Relaxed surfaces of P3Be4Li (I4mm)

Miller indices refer to the conventional cell with roughly a = 3.6 Å, c = 16.8 Å. A slab's termination, or an adsorbate's site, needn't be the most stable one. Unless it was free, the lattice is the bulk crystal's, which may come from another functional.

A (001) slab (16 Be, 4 Li and 12 P atoms), relaxed in r2SCAN with the first 16 atoms held:
32
Lattice="5.0794 0 0 0 5.0794 0 0 0 31.815" pbc="T T F"
P 2.54 0 12.101
P 0 2.54 12.101
Be 1.27 1.27 13.464
Be 3.81 1.27 13.464
Be 1.27 3.81 13.464
Be 3.81 3.81 13.464
P 0 0 14.695
P 2.54 2.54 14.695
Li 2.54 0 15.907
Li 0 2.54 15.907
P 2.54 0 18.382
P 0 2.54 18.382
Be 1.27 1.27 19.506
Be 3.81 1.27 19.506
Be 1.27 3.81 19.506
Be 3.81 3.81 19.506
Li 2.54 0 8.564
P 0 0 9.483
P 2.54 2.54 9.483
Be 1.237 1.303 10.672
Be 3.842 1.303 10.672
Be 1.237 3.777 10.672
Be 3.842 3.777 10.672
P 0 0 20.925
P 2.54 2.54 20.964
Be 1.236 1.236 22.347
Be 3.843 1.236 22.347
Be 1.236 3.843 22.347
Be 3.843 3.843 22.347
P 2.54 0 23.551
P 0 2.54 23.551
Li 2.54 2.54 24.469

A (001) slab (8 Be, 2 Li and 6 P atoms), relaxed in r2SCAN with the first 5 atoms held:
16
Lattice="3.5917 0 0 0 3.5917 0 0 0 29.3401" pbc="T T F"
P 0 0 12.22
Li 1.796 1.796 13.433
P 1.796 1.796 15.907
Be 1.796 0 17.032
Be 0 1.796 17.032
P 0 0 6.997
Be 1.796 0 8.111
Be 0 1.796 8.111
P 1.796 1.796 9.641
Be 1.796 0 10.972
Be 0 1.796 10.972
P 0 0 18.586
Be 1.796 0 19.922
Be 0 1.796 19.922
P 1.796 1.796 21.204
Li 0 0 21.948

A (105) slab (20 Be, 5 Li and 15 P atoms), relaxed in r2SCAN with the first 12 atoms held:
40
Lattice="3.5917 0 0 -1.7958 12.6268 0 0 0 26.1766" pbc="T T F"
P 0 0.408 11.184
Be 1.796 10.892 11.571
Be 1.796 6.345 12.08
P 1.796 4.278 12.544
Be 0 9.615 12.834
P 0 7.381 13.128
Be 0 5.068 13.343
Li 0 12.611 13.309
P 1.796 10.481 13.709
Be 1.796 8.338 14.096
Be 1.796 3.791 14.606
P 1.796 1.724 15.069
P 1.796 9.44 7.414
Be 1.796 11.483 7.6
Be 1.796 2.116 8.026
P 0 12.593 7.954
Be 0 10.075 8.297
P 0 2.998 8.582
Li 1.796 4.744 8.838
Be 0 0.928 9.118
Be 1.796 8.925 9.502
P 1.796 6.871 10.015
Be 0 12.186 10.268
P 0 9.961 10.57
Be 0 7.636 10.84
Li 1.796 2.418 10.932
Be 0 7.059 15.363
P 0 4.801 15.621
Be 0 2.485 15.942
P 1.796 7.9 16.233
Li 1.796 10.625 16.373
Be 1.796 5.758 16.577
Be 1.796 1.072 17.05
Be 0 4.535 17.847
P 0 11.746 17.849
Li 0 7.287 18.123
Be 0 0.028 18.267
P 0 2.247 18.292
Be 1.796 3.281 18.699
P 1.796 5.366 18.73

A (107) slab (20 Be, 5 Li and 15 P atoms), relaxed in r2SCAN with the first 15 atoms held:
40
Lattice="3.5917 0 0 -1.7958 15.3895 0 0 0 24.663" pbc="T T F"
Be 0 9.566 10.381
Be 1.796 3.53 11.174
P 1.796 1.414 11.291
Li 0 12.442 11.342
Be 1.796 8.099 11.417
P 1.796 10.276 11.387
Be 0 2.063 12.21
P 0 4.379 12.377
Be 0 6.632 12.453
Be 1.796 0.596 13.246
Li 0 9.508 13.414
P 0 13.87 13.363
Be 1.796 5.165 13.489
P 1.796 7.342 13.459
Be 1.796 14.518 14.282
P 1.796 7.306 7.135
Be 1.796 9.295 7.633
Be 0 7.798 8.095
P 0 10.348 8.135
Be 0 12.455 8.527
Be 1.796 6.388 9.081
P 1.796 4.283 9.189
P 1.796 13.25 9.226
Be 1.796 11.104 9.426
Li 0 15.004 9.626
Be 0 4.946 10.059
P 0 7.323 10.328
P 0 1.463 14.426
Be 0 3.71 14.502
Li 0 6.565 15.206
Be 0 12.812 15.171
Be 1.796 2.203 15.531
P 1.796 4.421 15.566
P 0 10.776 15.606
Be 1.796 11.586 16.136
Be 0 0.717 16.551
P 1.796 13.826 16.578
Be 0 14.745 17.175
Li 0 3.258 17.312
P 1.796 1.42 17.572
